Relaxed crystal structures

YZr9O20 (P1), relaxed in r2SCAN:
{"group": "P1", "cell": {"a": 6.466, "b": 7.267, "c": 8.12, "alpha": 76.77, "beta": 74.64, "gamma": 72.62}, "sites": [["Y", "1a", -0.0028, 0.0008, -0.0001], ["Zr", "1a", 0.1856, 0.3117, 0.6187], ["Zr", "1a", 0.2112, 0.7898, 0.6089], ["Zr", "1a", 0.3905, 0.6051, 0.2002], ["Zr", "1a", 0.4044, 0.0936, 0.1817], ["Zr", "1a", 0.6008, 0.394, 0.7995], ["Zr", "1a", 0.6006, 0.9007, 0.7895], ["Zr", "1a", 0.7848, 0.7029, 0.4004], ["Zr", "1a", 0.8136, 0.1933, 0.3972], ["Zr", "1a", 0.9771, 0.5065, 1.0007], ["O", "1a", 0.0204, 0.6669, 0.1707], ["O", "1a", 0.0776, 0.2284, 0.1443], ["O", "1a", 0.1199, 0.0686, 0.4625], ["O", "1a", 0.2015, 0.6024, 0.4559], ["O", "1a", 0.2367, 0.4703, 0.7802], ["O", "1a", 0.2839, 0.0172, 0.7377], ["O", "1a", 0.3274, 0.8817, 0.0677], ["O", "1a", 0.4115, 0.4013, 0.052], ["O", "1a", 0.3594, 0.2515, 0.3769], ["O", "1a", 0.4821, 0.8137, 0.339], ["O", "1a", 0.5268, 0.679, 0.6585], ["O", "1a", 0.5763, 0.228, 0.6264], ["O", "1a", 0.6229, 0.0832, 0.9411], ["O", "1a", 0.6681, 0.6291, 0.9438], ["O", "1a", 0.6975, 0.467, 0.2626], ["O", "1a", 0.7508, 0.0331, 0.2465], ["O", "1a", 0.8261, 0.8792, 0.5527], ["O", "1a", 0.8824, 0.4207, 0.5333], ["O", "1a", 0.9183, 0.3031, 0.8508], ["O", "1a", 0.9799, 0.8015, 0.834]]}

KYZr2Te6 (P-31m), relaxed in r2SCAN:
{"group": "P-31m", "cell": {"a": 7.23, "c": 8.669}, "sites": [["Y", "1a", 0, 0, 0], ["K", "1b", 0, 0, 0.5], ["Zr", "2c", "1/3", "2/3", 0], ["Te", "6k", 0.3498, 0, 0.2007]]}

BaY2ZrTe6 (P-31m), relaxed in r2SCAN:
{"group": "P-31m", "cell": {"a": 7.473, "c": 8.519}, "sites": [["Zr", "1a", 0, 0, 0], ["Ba", "1b", 0, 0, 0.5], ["Y", "2c", "1/3", "2/3", 0], ["Te", "6k", 0.3211, 0, 0.203]]}

K3BaYZrSb4 (P1), relaxed in r2SCAN:
{"group": "P1", "cell": {"a": 7.816, "b": 9.017, "c": 7.353, "alpha": 113.69, "beta": 89.89, "gamma": 116.22}, "sites": [["K", "1a", 0.1671, 0.6805, 0.8466], ["K", "1a", 0.4956, 0.3026, 0.6503], ["K", "1a", 0.7937, 0.287, 0.1465], ["Ba", "1a", 0.5012, 0.7064, 0.3549], ["Y", "1a", 0.0066, 0.0017, 0.757], ["Zr", "1a", 0, 0, 0.25], ["Sb", "1a", 0.0914, 0.7793, 0.3758], ["Sb", "1a", 0.315, 0.2294, 0.1367], ["Sb", "1a", 0.6784, 0.7847, 0.9113], ["Sb", "1a", 0.8834, 0.1943, 0.5834]]}

Rb3BaYZrSb4 (P1), relaxed in r2SCAN:
{"group": "P1", "cell": {"a": 7.937, "b": 9.212, "c": 7.41, "alpha": 113.33, "beta": 89.69, "gamma": 115.85}, "sites": [["Rb", "1a", 0.167, 0.68, 0.846], ["Rb", "1a", 0.4937, 0.3141, 0.667], ["Rb", "1a", 0.7925, 0.3008, 0.1568], ["Ba", "1a", 0.5089, 0.7236, 0.3642], ["Y", "1a", 0.0084, 0.0093, 0.7693], ["Zr", "1a", 0.0042, 0.011, 0.2631], ["Sb", "1a", 0.1046, 0.8009, 0.3932], ["Sb", "1a", 0.2999, 0.2519, 0.1535], ["Sb", "1a", 0.6914, 0.7978, 0.9284], ["Sb", "1a", 0.8784, 0.1896, 0.5909]]}

Rb6NaYZr2As6 (Ibam), relaxed in r2SCAN:
{"group": "Ibam", "cell": {"a": 7.49, "b": 14.393, "c": 21.258}, "sites": [["Y", "4a", 0, 0, 0.25], ["Na", "4b", 0.5, 0, 0.25], ["Zr", "8h", 0, 0, 0.0831], ["As", "8j", 0.1474, 0.1113, 0], ["As", "16k", 0.7777, 0.0835, 0.1604], ["Rb", "8j", 0.1272, 0.3634, 0], ["Rb", "16k", 0.8303, 0.3214, 0.1515]]}

Cs8KYZr3As8 (C2), relaxed in r2SCAN:
{"group": "C2", "cell": {"a": 16.85, "b": 7.831, "c": 14.246, "beta": 116.3}, "sites": [["Y", "2a", 0, -0.007, 0], ["K", "2a", 0, 0.4927, 0], ["Zr", "4c", 0.0062, 0.0021, 0.2543], ["Zr", "2b", 0, 0.0095, 0.5], ["As", "4c", 0.0971, 0.1871, 0.1817], ["As", "4c", 0.9161, 0.7974, 0.0952], ["As", "4c", 0.1003, 0.844, 0.4329], ["As", "4c", 0.9122, 0.1812, 0.3267], ["Cs", "4c", 0.3484, 0.1546, 0.3001], ["Cs", "4c", 0.6781, 0.8186, 0.9501], ["Cs", "4c", 0.3521, 0.8671, 0.547], ["Cs", "4c", 0.6779, 0.161, 0.2433]]}

Cs8KYZr3Sb8 (C2), relaxed in r2SCAN:
{"group": "C2", "cell": {"a": 17.889, "b": 8.209, "c": 15.031, "beta": 115.59}, "sites": [["Y", "2a", 0, -0.0064, 0], ["K", "2a", 0, 0.4923, 0], ["Zr", "4c", 0.0047, 0.0022, 0.2527], ["Zr", "2b", 0, 0.0089, 0.5], ["Sb", "4c", 0.1008, 0.1915, 0.1823], ["Sb", "4c", 0.9109, 0.7931, 0.0919], ["Sb", "4c", 0.1022, 0.8372, 0.4317], ["Sb", "4c", 0.9084, 0.1865, 0.3257], ["Cs", "4c", 0.3508, 0.163, 0.3029], ["Cs", "4c", 0.6737, 0.8045, 0.9515], ["Cs", "4c", 0.3527, 0.8563, 0.5491], ["Cs", "4c", 0.6725, 0.1757, 0.2341]]}

Cs11BaYZr5As12 (P1), relaxed in r2SCAN:
{"group": "P1", "cell": {"a": 7.901, "b": 8.992, "c": 21.082, "alpha": 113.97, "beta": 90.31, "gamma": 115.5}, "sites": [["Y", "1a", -0.016, 0.0414, 0.0062], ["Zr", "1a", -0.0334, 0.0031, 0.1679], ["Zr", "1a", -0.0065, -0.0148, 0.3303], ["Zr", "1a", -0.0007, -0.0102, 0.4981], ["Zr", "1a", 0.0079, 0.0039, 0.6673], ["Zr", "1a", 0.0251, 0.0333, 0.8392], ["As", "1a", 0.2595, 0.1857, 0.1266], ["As", "1a", 0.6783, 0.8397, 0.0579], ["As", "1a", 0.9055, 0.1861, 0.2899], ["As", "1a", 0.0658, 0.8056, 0.2076], ["As", "1a", 0.2661, 0.1731, 0.4457], ["As", "1a", 0.7302, 0.7954, 0.381], ["As", "1a", 0.9247, 0.1885, 0.6136], ["As", "1a", 0.0832, 0.8061, 0.5509], ["As", "1a", 0.2862, 0.1954, 0.78], ["As", "1a", 0.7476, 0.8282, 0.723], ["As", "1a", 0.9781, 0.2764, 0.9511], ["As", "1a", 0.0973, 0.8395, 0.8917], ["Cs", "1a", 0.4672, 0.6848, 0.1985], ["Cs", "1a", 0.5306, 0.3348, 0.9754], ["Cs", "1a", 0.2091, 0.6821, 0.365], ["Cs", "1a", 0.7753, 0.3327, 0.1518], ["Cs", "1a", 0.4897, 0.6874, 0.5335], ["Cs", "1a", 0.4971, 0.2923, 0.3054], ["Cs", "1a", 0.2114, 0.7001, 0.7012], ["Cs", "1a", 0.7948, 0.3035, 0.4706], ["Cs", "1a", 0.4924, 0.6952, 0.8606], ["Cs", "1a", 0.5164, 0.3111, 0.6341], ["Ba", "1a", 0.2124, 0.7457, 0.0358], ["Cs", "1a", 0.8066, 0.3294, 0.7996]]}

Cs8KYZr3Sb4As4 (C2), relaxed in r2SCAN:
{"group": "C2", "cell": {"a": 17.549, "b": 8.003, "c": 14.684, "beta": 116.99}, "sites": [["Y", "2a", 0, -0.0089, 0], ["K", "2a", 0, 0.4891, 0], ["Zr", "4c", 0.0018, 0.0007, 0.2427], ["Zr", "2b", 0, 0.0106, 0.5], ["As", "4c", 0.0894, 0.1844, 0.177], ["As", "4c", 0.9166, 0.7991, 0.0891], ["Sb", "4c", 0.1037, 0.8345, 0.4329], ["Sb", "4c", 0.9018, 0.1875, 0.3166], ["Cs", "4c", 0.3418, 0.1666, 0.2918], ["Cs", "4c", 0.6819, 0.8247, 0.963], ["Cs", "4c", 0.3548, 0.8521, 0.5518], ["Cs", "4c", 0.6673, 0.1569, 0.2364]]}

Cs8NaYZr3As8 (P222), relaxed in r2SCAN:
{"group": "P222", "cell": {"a": 7.567, "b": 15.351, "c": 7.089}, "sites": [["Y", "1a", 0, 0, 0], ["Na", "1b", 0.5, 0, 0], ["Zr", "1d", 0, 0, 0.5], ["Zr", "1e", 0.5, 0.5, 0], ["Zr", "1h", 0.5, 0.5, 0.5], ["As", "4u", 0.1995, 0.092, 0.264], ["As", "4u", 0.6793, 0.5896, 0.7499], ["Cs", "4u", 0.1529, 0.3422, 0.2477], ["Cs", "4u", 0.6713, 0.8269, 0.7309]]}

Cs11BaYZr5As12 (P1), relaxed in r2SCAN:
{"group": "P1", "cell": {"a": 7.867, "b": 9.276, "c": 21.113, "alpha": 112.56, "beta": 88.8, "gamma": 117.23}, "sites": [["Y", "1a", -0.0432, -0.0329, -0.006], ["Zr", "1a", 0.0151, 0.01, 0.1684], ["Zr", "1a", 0.0226, 0.0222, 0.3363], ["Zr", "1a", 0.0103, 0.012, 0.5011], ["Zr", "1a", -0.0111, -0.0123, 0.6631], ["Zr", "1a", -0.0527, -0.0452, 0.8259], ["As", "1a", 0.2829, 0.1818, 0.1074], ["As", "1a", 0.6999, 0.8212, 0.0716], ["As", "1a", 0.9637, 0.2155, 0.2849], ["As", "1a", 0.1038, 0.8387, 0.2237], ["As", "1a", 0.2893, 0.1985, 0.4499], ["As", "1a", 0.7439, 0.8312, 0.3878], ["As", "1a", 0.934, 0.1927, 0.618], ["As", "1a", 0.0832, 0.8185, 0.5489], ["As", "1a", 0.2352, 0.1545, 0.7807], ["As", "1a", 0.7065, 0.7782, 0.7056], ["As", "1a", 0.7892, 0.093, 0.9288], ["As", "1a", 0.0568, 0.7795, 0.8734], ["Cs", "1a", 0.4898, 0.6929, 0.205], ["Cs", "1a", 0.4915, 0.3402, 0.9655], ["Cs", "1a", 0.2172, 0.7166, 0.3691], ["Cs", "1a", 0.8691, 0.3637, 0.1355], ["Cs", "1a", 0.4864, 0.6807, 0.524], ["Cs", "1a", 0.5409, 0.3241, 0.2969], ["Cs", "1a", 0.1867, 0.6914, 0.6879], ["Cs", "1a", 0.8123, 0.3172, 0.4667], ["Cs", "1a", 0.4086, 0.6016, 0.8176], ["Cs", "1a", 0.5211, 0.2915, 0.6302], ["Ba", "1a", 0.3933, -0.1114, 0.0063], ["Cs", "1a", 0.7665, 0.2719, 0.7984]]}
